Relaxed structures from a DFT study of the reaction O-H* + Sn(NMe2)4 → O-Sn(NMe2)3* + HNMe2 (first ligand exchange) on hydroxylated rutile SnO2(110), with 4.7 terminal OH and 4.7 bridging OH per nm²

They can include metastable forms and reference structures, such as a clean host or a free molecule. Learned potentials proposed many of the starting structures, and made any amorphous part.

A slab (C6H41N3O108Sn49), relaxed in r2SCAN+rVV10 with the first 90 atoms held:
207
Lattice="11.7086 0 0 4.0184 10.9974 0 0 0 35" pbc="T T F"
H 0.828 0.143 6.003
H 3.453 1.976 6.006
H 6.062 3.806 6
H 8.692 5.643 6.003
H 11.317 7.475 6.007
H 13.927 9.304 6.001
O 2.922 1.295 6.444
O 5.537 3.125 6.444
O 8.164 4.962 6.444
O 10.786 6.794 6.445
O 13.402 8.622 6.445
O 4.319 10.459 6.444
H 6.565 1.755 6.693
H 9.187 3.588 6.692
H 11.807 5.422 6.694
H 2.718 7.256 6.695
H 5.341 9.089 6.694
H 7.963 10.921 6.693
O 7.095 1.01 7.107
O 9.716 2.843 7.107
O 12.337 4.676 7.109
O 3.249 6.51 7.108
O 5.871 8.343 7.108
O 8.492 10.176 7.108
O 9.669 0.12 8.24
O 12.29 1.953 8.241
O 3.202 3.786 8.242
O 5.824 5.618 8.24
O 8.445 7.452 8.241
O 11.066 9.284 8.242
Sn 2.659 1.777 8.392
Sn 5.279 3.61 8.392
Sn 7.901 5.443 8.391
Sn 10.522 7.275 8.392
Sn 13.143 9.109 8.392
Sn 4.056 10.942 8.392
Sn 8.5 1.793 8.464
Sn 11.122 3.626 8.466
Sn 2.034 5.459 8.466
Sn 4.655 7.292 8.465
Sn 7.277 9.125 8.466
Sn 9.898 10.958 8.466
O 4.719 1.633 8.638
O 7.339 3.466 8.635
O 9.961 5.299 8.638
O 12.582 7.132 8.638
O 3.494 8.965 8.635
O 6.116 10.798 8.637
O 7.262 0.776 9.745
O 9.883 2.609 9.745
O 12.504 4.442 9.746
O 3.417 6.274 9.746
O 6.038 8.107 9.745
O 8.659 9.94 9.746
O 11.658 0.071 10.449
O 2.571 1.904 10.45
O 5.192 3.738 10.449
O 7.813 5.57 10.449
O 10.434 7.403 10.45
O 13.056 9.236 10.45
Sn 1.314 0.911 11.747
O 5.114 1.058 11.712
Sn 3.936 2.744 11.747
O 7.735 2.891 11.712
Sn 6.556 4.577 11.747
O 10.356 4.724 11.713
Sn 9.178 6.41 11.747
O 12.977 6.557 11.713
Sn 11.799 8.243 11.747
O 3.89 8.39 11.713
Sn 14.42 10.076 11.748
O 6.511 10.223 11.714
Sn 7.173 0.904 11.802
Sn 9.794 2.737 11.802
Sn 12.415 4.57 11.802
Sn 3.328 6.403 11.802
Sn 5.949 8.236 11.802
Sn 8.57 10.069 11.802
O 9.226 0.759 11.857
O 11.847 2.592 11.857
O 2.76 4.425 11.858
O 5.381 6.258 11.858
O 8.002 8.091 11.858
O 10.623 9.924 11.857
O 2.657 1.782 13.054
O 5.278 3.615 13.054
O 7.899 5.448 13.054
O 10.52 7.28 13.054
O 13.141 9.114 13.054
O 4.054 10.947 13.054
O 7.12 0.972 13.849
O 9.743 2.809 13.847
O 12.361 4.639 13.844
O 3.28 6.474 13.843
O 5.903 8.308 13.847
O 8.524 10.14 13.853
O 9.647 0.166 15.047
O 12.261 1.995 15.047
O 3.172 3.827 15.048
O 5.799 5.667 15.044
O 8.419 7.496 15.044
Sn 11.697 0.017 15.105
Sn 2.606 1.847 15.1
Sn 8.465 1.844 15.15
Sn 5.228 3.686 15.095
Sn 7.853 5.517 15.099
Sn 13.704 5.509 15.139
Sn 4.626 7.348 15.147
Sn 10.471 7.351 15.102
Sn 13.094 9.188 15.109
O 11.039 9.329 15.06
Sn 5.841 0.013 15.169
O 4.665 1.699 15.188
O 7.288 3.532 15.191
Sn 11.086 3.676 15.153
O 9.911 5.364 15.188
O 12.53 7.2 15.195
O 3.444 9.029 15.186
Sn 7.245 9.176 15.153
O 6.064 10.859 15.193
O 7.222 0.846 16.45
O 12.448 4.524 16.445
O 3.364 6.345 16.428
O 9.832 2.682 16.45
O 5.983 8.198 16.456
O 8.592 10.011 16.469
O 5.139 3.818 17.145
O 11.626 0.131 17.171
O 2.516 1.945 17.158
O 7.771 5.652 17.156
O 10.375 7.481 17.162
O 13.027 9.32 17.173
O 5.072 1.123 18.205
O 7.687 2.955 18.257
O 10.299 4.792 18.271
O 12.931 6.624 18.266
O 3.827 8.442 18.255
Sn 3.907 2.786 18.414
Sn 6.528 4.624 18.424
Sn 9.14 6.467 18.449
Sn 11.775 8.296 18.429
O 6.454 10.26 18.387
Sn 1.278 0.958 18.462
Sn 7.123 0.977 18.505
Sn 9.743 2.81 18.504
Sn 12.359 4.65 18.5
Sn 3.279 6.452 18.463
Sn 5.878 8.302 18.514
Sn 8.53 10.14 18.534
Sn 14.413 10.137 18.476
O 2.723 4.45 18.63
O 5.361 6.294 18.61
O 9.2 0.807 18.674
O 11.823 2.647 18.65
O 7.953 8.133 18.72
O 10.605 9.962 18.651
O 2.72 1.737 19.798
O 5.307 3.576 19.78
O 7.921 5.409 19.799
O 10.559 7.25 19.797
O 13.163 9.099 19.808
O 4.104 10.939 19.822
H 3.327 1.002 20.157
H 5.841 2.825 20.187
H 8.45 4.656 20.204
H 11.095 6.5 20.199
H 13.682 8.434 20.323
O 3.117 6.832 20.428
O 8.385 10.762 20.438
O 6.82 1.441 20.451
O 9.469 3.303 20.452
O 12.1 5.137 20.453
O 5.38 8.465 20.524
H 4.658 7.809 20.656
H 6.185 0.794 20.806
H 8.973 2.607 20.906
H 11.535 4.475 20.876
H 2.649 6.118 20.879
H 12.099 2.374 21.027
H 7.75 10.293 21.065
Sn 4.725 10.236 21.693
C 12.135 2.345 22.113
H 13.498 10.654 22.237
H 6.825 7.949 22.257
H 1.403 2.749 22.434
N 14.908 9.1 22.404
N 6.699 10.05 22.373
H 11.363 3.033 22.493
N 11.869 1.015 22.595
H 12.83 9.074 22.667
C 13.679 9.753 22.822
H 2.807 1.103 22.852
H 4.399 7.43 22.877
H 8.241 8.748 22.945
C 7.145 8.76 22.905
H 2.67 7.204 23.134
C 3.164 0.141 23.219
H 4.26 0.156 23.194
C 3.489 7.93 23.212
H 6.776 8.579 23.925
H 13.686 10.032 23.887
C 11.824 0.97 24.039
H 2.856 0.032 24.267
H 3.606 8.174 24.281
H 10.939 1.509 24.409
H 4.063 10.938 24.403
H 0.996 1.433 24.514

A slab (C6H41N3O108Sn49), relaxed in r2SCAN+rVV10 with the first 90 atoms held:
207
Lattice="11.7086 0 0 4.0184 10.9974 0 0 0 35" pbc="T T F"
H 0.828 0.143 6.003
H 3.453 1.976 6.006
H 6.062 3.806 6
H 8.692 5.643 6.003
H 11.317 7.475 6.007
H 13.927 9.304 6.001
O 2.922 1.295 6.444
O 5.537 3.125 6.444
O 8.164 4.962 6.444
O 10.786 6.794 6.445
O 13.402 8.622 6.445
O 4.319 10.459 6.444
H 6.565 1.755 6.693
H 9.187 3.588 6.692
H 11.807 5.422 6.694
H 2.718 7.256 6.695
H 5.341 9.089 6.694
H 7.963 10.921 6.693
O 7.095 1.01 7.107
O 9.716 2.843 7.107
O 12.337 4.676 7.109
O 3.249 6.51 7.108
O 5.871 8.343 7.108
O 8.492 10.176 7.108
O 9.669 0.12 8.24
O 12.29 1.953 8.241
O 3.202 3.786 8.242
O 5.824 5.619 8.24
O 8.445 7.452 8.241
O 11.066 9.284 8.242
Sn 2.659 1.777 8.392
Sn 5.279 3.61 8.392
Sn 7.901 5.443 8.391
Sn 10.522 7.275 8.392
Sn 13.143 9.109 8.392
Sn 4.056 10.942 8.392
Sn 8.5 1.793 8.464
Sn 11.122 3.626 8.466
Sn 2.034 5.459 8.466
Sn 4.655 7.292 8.465
Sn 7.277 9.125 8.466
Sn 9.898 10.958 8.466
O 4.719 1.633 8.638
O 7.339 3.466 8.635
O 9.961 5.299 8.638
O 12.582 7.132 8.639
O 3.494 8.965 8.635
O 6.116 10.798 8.637
O 7.262 0.776 9.745
O 9.883 2.609 9.745
O 12.504 4.442 9.746
O 3.417 6.274 9.745
O 6.038 8.107 9.745
O 8.659 9.94 9.746
O 11.658 0.071 10.449
O 2.571 1.904 10.45
O 5.192 3.738 10.449
O 7.813 5.571 10.449
O 10.434 7.403 10.45
O 13.055 9.236 10.45
Sn 1.314 0.911 11.747
O 5.114 1.058 11.712
Sn 3.936 2.744 11.747
O 7.735 2.891 11.712
Sn 6.556 4.577 11.747
O 10.356 4.724 11.713
Sn 9.178 6.41 11.747
O 12.977 6.557 11.713
Sn 11.799 8.243 11.747
O 3.89 8.39 11.713
Sn 14.42 10.076 11.748
O 6.511 10.223 11.714
Sn 7.173 0.905 11.802
Sn 9.794 2.737 11.802
Sn 12.415 4.57 11.802
Sn 3.328 6.403 11.802
Sn 5.949 8.236 11.802
Sn 8.57 10.069 11.802
O 9.226 0.759 11.857
O 11.847 2.592 11.857
O 2.76 4.425 11.857
O 5.381 6.258 11.858
O 8.002 8.091 11.858
O 10.623 9.924 11.857
O 2.657 1.782 13.054
O 5.278 3.615 13.054
O 7.899 5.448 13.054
O 10.52 7.281 13.055
O 13.141 9.114 13.055
O 4.054 10.947 13.054
O 7.115 0.977 13.847
O 9.74 2.815 13.847
O 12.359 4.647 13.845
O 3.281 6.464 13.843
O 5.908 8.3 13.844
O 8.533 10.133 13.851
O 9.639 0.166 15.032
O 12.263 2.004 15.028
O 5.796 5.663 15.05
O 8.42 7.496 15.048
Sn 11.698 0.019 15.099
Sn 2.599 1.845 15.116
Sn 8.466 1.844 15.149
Sn 5.225 3.681 15.096
O 3.168 3.825 15.061
Sn 7.852 5.516 15.098
Sn 13.704 5.51 15.141
Sn 4.625 7.345 15.14
Sn 10.474 7.352 15.099
Sn 7.247 9.178 15.146
Sn 13.101 9.189 15.111
O 11.044 9.331 15.069
Sn 5.842 0.013 15.164
O 4.659 1.695 15.194
O 7.285 3.533 15.194
Sn 11.087 3.678 15.156
O 9.91 5.366 15.193
O 12.533 7.202 15.198
O 3.448 9.022 15.167
O 6.072 10.856 15.17
O 7.206 0.858 16.445
O 9.829 2.689 16.45
O 3.361 6.358 16.434
O 5.987 8.192 16.449
O 12.448 4.537 16.451
O 8.592 10.007 16.469
O 11.635 0.123 17.12
O 5.129 3.803 17.149
O 2.491 1.923 17.187
O 7.764 5.656 17.156
O 10.388 7.479 17.159
O 13.064 9.307 17.178
O 5.058 1.117 18.23
O 7.687 2.964 18.264
O 10.299 4.791 18.279
O 12.946 6.627 18.301
O 3.867 8.432 18.329
Sn 3.885 2.774 18.42
Sn 6.524 4.613 18.417
Sn 9.151 6.457 18.434
Sn 11.786 8.308 18.419
O 6.466 10.239 18.408
Sn 1.231 0.929 18.523
Sn 7.114 0.986 18.499
Sn 9.754 2.797 18.509
Sn 12.363 4.649 18.508
Sn 3.287 6.458 18.469
Sn 5.903 8.292 18.495
Sn 8.532 10.139 18.531
Sn 14.433 10.166 18.493
O 9.162 0.816 18.641
O 11.821 2.672 18.65
O 5.363 6.282 18.61
O 10.609 9.964 18.635
O 2.735 4.466 18.659
O 7.967 8.118 18.74
O 2.7 1.756 19.821
O 5.301 3.571 19.78
O 7.929 5.4 19.801
O 10.571 7.244 19.785
O 13.155 9.085 19.818
O 4.021 10.976 19.761
H 3.231 1.028 20.245
H 5.835 2.816 20.181
H 8.463 4.635 20.184
H 11.105 6.492 20.187
H 13.672 8.359 20.239
O 6.799 1.441 20.452
O 9.463 3.291 20.463
O 12.104 5.126 20.468
O 3.138 6.911 20.469
O 8.416 10.689 20.466
H 4.657 7.674 20.637
O 5.504 8.203 20.61
H 6.149 0.794 20.78
H 8.928 2.602 20.884
H 11.558 4.442 20.882
H 2.697 6.195 20.946
H 8.197 9.953 21.089
H 8.467 7.037 21.684
H 15.321 10.329 21.79
H 5.005 5.249 21.877
H 6.722 5.578 22.119
H 9.818 8.044 22.187
C 8.81 7.721 22.461
N 7.934 8.892 22.527
C 5.765 5.488 22.634
Sn 5.946 8.488 22.575
C 15.356 10.395 22.878
H 11.112 0.438 23.139
H 9.407 10.229 23.168
H 5.831 4.637 23.323
H 3.338 6.394 23.347
H 14.569 9.764 23.321
N 5.457 6.698 23.385
H 8.865 7.178 23.415
N 4.981 10.068 23.367
C 8.42 9.879 23.49
H 7.751 10.741 23.516
C 4.162 6.613 24.043
H 8.525 9.472 24.506
H 3.928 7.545 24.562
H 4.183 5.811 24.791
C 5.099 10.239 24.806
H 0.964 0.304 25.055
H 6.08 9.922 25.167
H 4.335 9.686 25.374

A slab (C6H41N3O108Sn49), relaxed in r2SCAN+rVV10 with the first 90 atoms held:
207
Lattice="11.7086 0 0 4.0184 10.9974 0 0 0 35" pbc="T T F"
H 0.828 0.143 6.003
H 3.453 1.976 6.006
H 6.062 3.806 6
H 8.692 5.643 6.003
H 11.317 7.475 6.007
H 13.927 9.304 6.001
O 2.922 1.295 6.444
O 5.537 3.125 6.444
O 8.164 4.962 6.444
O 10.786 6.794 6.445
O 13.402 8.622 6.445
O 4.319 10.459 6.444
H 6.565 1.755 6.693
H 9.187 3.588 6.692
H 11.807 5.422 6.694
H 2.718 7.256 6.695
H 5.341 9.089 6.694
H 7.963 10.921 6.693
O 7.095 1.01 7.107
O 9.716 2.843 7.107
O 12.337 4.676 7.109
O 3.249 6.51 7.108
O 5.871 8.343 7.108
O 8.492 10.176 7.108
O 9.669 0.12 8.24
O 12.29 1.953 8.241
O 3.202 3.786 8.242
O 5.824 5.618 8.24
O 8.445 7.452 8.241
O 11.066 9.284 8.242
Sn 2.659 1.777 8.392
Sn 5.279 3.61 8.392
Sn 7.901 5.443 8.391
Sn 10.522 7.275 8.392
Sn 13.143 9.109 8.392
Sn 4.056 10.942 8.392
Sn 8.5 1.793 8.464
Sn 11.122 3.626 8.466
Sn 2.034 5.459 8.466
Sn 4.655 7.292 8.465
Sn 7.277 9.125 8.466
Sn 9.898 10.958 8.466
O 4.719 1.633 8.638
O 7.339 3.466 8.635
O 9.961 5.299 8.638
O 12.582 7.132 8.638
O 3.494 8.965 8.635
O 6.116 10.798 8.637
O 7.262 0.776 9.745
O 9.883 2.609 9.745
O 12.504 4.442 9.746
O 3.417 6.274 9.746
O 6.038 8.107 9.745
O 8.659 9.94 9.746
O 11.658 0.071 10.449
O 2.571 1.904 10.45
O 5.192 3.738 10.449
O 7.813 5.57 10.449
O 10.434 7.403 10.45
O 13.056 9.236 10.45
Sn 1.314 0.911 11.747
O 5.114 1.058 11.712
Sn 3.936 2.744 11.747
O 7.735 2.891 11.712
Sn 6.556 4.577 11.747
O 10.356 4.724 11.713
Sn 9.178 6.41 11.747
O 12.977 6.557 11.713
Sn 11.799 8.243 11.747
O 3.89 8.39 11.713
Sn 14.42 10.076 11.748
O 6.511 10.223 11.714
Sn 7.173 0.904 11.802
Sn 9.794 2.737 11.802
Sn 12.415 4.57 11.802
Sn 3.328 6.403 11.802
Sn 5.949 8.236 11.802
Sn 8.57 10.069 11.802
O 9.226 0.759 11.857
O 11.847 2.592 11.857
O 2.76 4.425 11.858
O 5.381 6.258 11.858
O 8.002 8.091 11.858
O 10.623 9.924 11.857
O 2.657 1.782 13.054
O 5.278 3.615 13.054
O 7.899 5.448 13.054
O 10.52 7.28 13.054
O 13.141 9.114 13.054
O 4.054 10.947 13.054
O 7.116 0.98 13.849
O 9.738 2.816 13.846
O 12.362 4.65 13.847
O 3.274 6.469 13.846
O 5.902 8.305 13.844
O 8.529 10.142 13.848
O 9.639 0.168 15.027
O 12.261 2.002 15.025
O 5.796 5.663 15.04
O 8.419 7.496 15.04
Sn 11.694 0.022 15.098
Sn 2.601 1.85 15.109
Sn 5.226 3.684 15.099
Sn 11.086 3.678 15.149
O 3.172 3.829 15.052
Sn 7.848 5.52 15.098
Sn 4.617 7.342 15.141
Sn 10.472 7.354 15.098
Sn 7.248 9.182 15.144
Sn 13.098 9.19 15.107
O 11.044 9.331 15.054
Sn 5.844 0.014 15.166
O 4.662 1.699 15.199
Sn 8.466 1.846 15.151
O 7.286 3.534 15.198
O 9.907 5.367 15.199
Sn 13.708 5.513 15.158
O 12.531 7.201 15.199
O 3.446 9.027 15.177
O 6.067 10.86 15.178
O 12.449 4.517 16.448
O 5.997 8.168 16.432
O 7.214 0.854 16.451
O 9.83 2.688 16.451
O 3.373 6.348 16.455
O 8.61 9.999 16.461
O 11.607 0.149 17.13
O 2.49 1.962 17.17
O 5.131 3.826 17.156
O 7.749 5.664 17.16
O 10.375 7.49 17.156
O 13.035 9.326 17.169
O 5.058 1.126 18.226
O 12.921 6.622 18.247
O 7.684 2.966 18.269
O 10.302 4.792 18.276
O 3.853 8.438 18.264
O 6.478 10.27 18.262
Sn 3.886 2.787 18.422
Sn 6.518 4.627 18.434
Sn 9.148 6.462 18.428
Sn 11.778 8.308 18.42
Sn 1.25 0.937 18.481
Sn 7.116 0.985 18.505
Sn 9.747 2.806 18.51
Sn 12.365 4.645 18.498
Sn 3.275 6.481 18.517
Sn 5.899 8.304 18.461
Sn 8.52 10.15 18.531
Sn 14.417 10.152 18.478
O 9.178 0.815 18.672
O 11.817 2.655 18.673
O 2.733 4.472 18.658
O 5.364 6.312 18.707
O 7.96 8.126 18.73
O 10.596 9.967 18.656
O 2.693 1.747 19.804
O 5.303 3.569 19.786
O 7.938 5.404 19.8
O 10.559 7.247 19.786
O 13.167 9.071 19.803
O 4.101 10.876 19.76
H 3.247 1.011 20.211
H 5.839 2.811 20.183
H 8.473 4.645 20.193
H 11.093 6.499 20.188
H 13.689 8.311 20.204
H 4.921 9.685 20.262
O 5.511 8.848 20.44
O 6.801 1.446 20.455
O 9.471 3.295 20.466
O 12.122 5.142 20.458
O 2.915 6.903 20.473
O 8.353 10.74 20.461
H 6.155 0.802 20.795
H 13.978 6.25 20.79
H 8.934 2.613 20.893
H 11.602 4.457 20.9
H 8.047 10.096 21.15
H 8.148 7.476 21.302
H 4.663 5.475 21.614
H 6.392 5.833 21.735
H 0.629 0.921 21.963
H 9.509 8.227 22.123
H 14.459 10.473 22.089
C 5.48 5.676 22.315
C 8.473 7.898 22.254
Sn 5.637 8.647 22.463
N 7.64 9.049 22.613
C 1.024 0.528 22.908
H 2.114 0.555 22.853
H 5.631 4.785 22.936
H 8.456 7.104 23.014
C 14.812 10.105 23.063
N 5.208 6.818 23.184
H 14.455 9.082 23.19
N 4.556 10.176 23.187
H 3.092 6.51 23.285
H 0.713 1.202 23.716
H 9.104 10.02 23.751
H 14.35 10.722 23.843
C 3.972 6.647 23.931
C 8.09 9.625 23.879
H 7.444 10.447 24.187
H 4.064 5.754 24.561
H 3.798 7.5 24.59
H 8.12 8.888 24.693
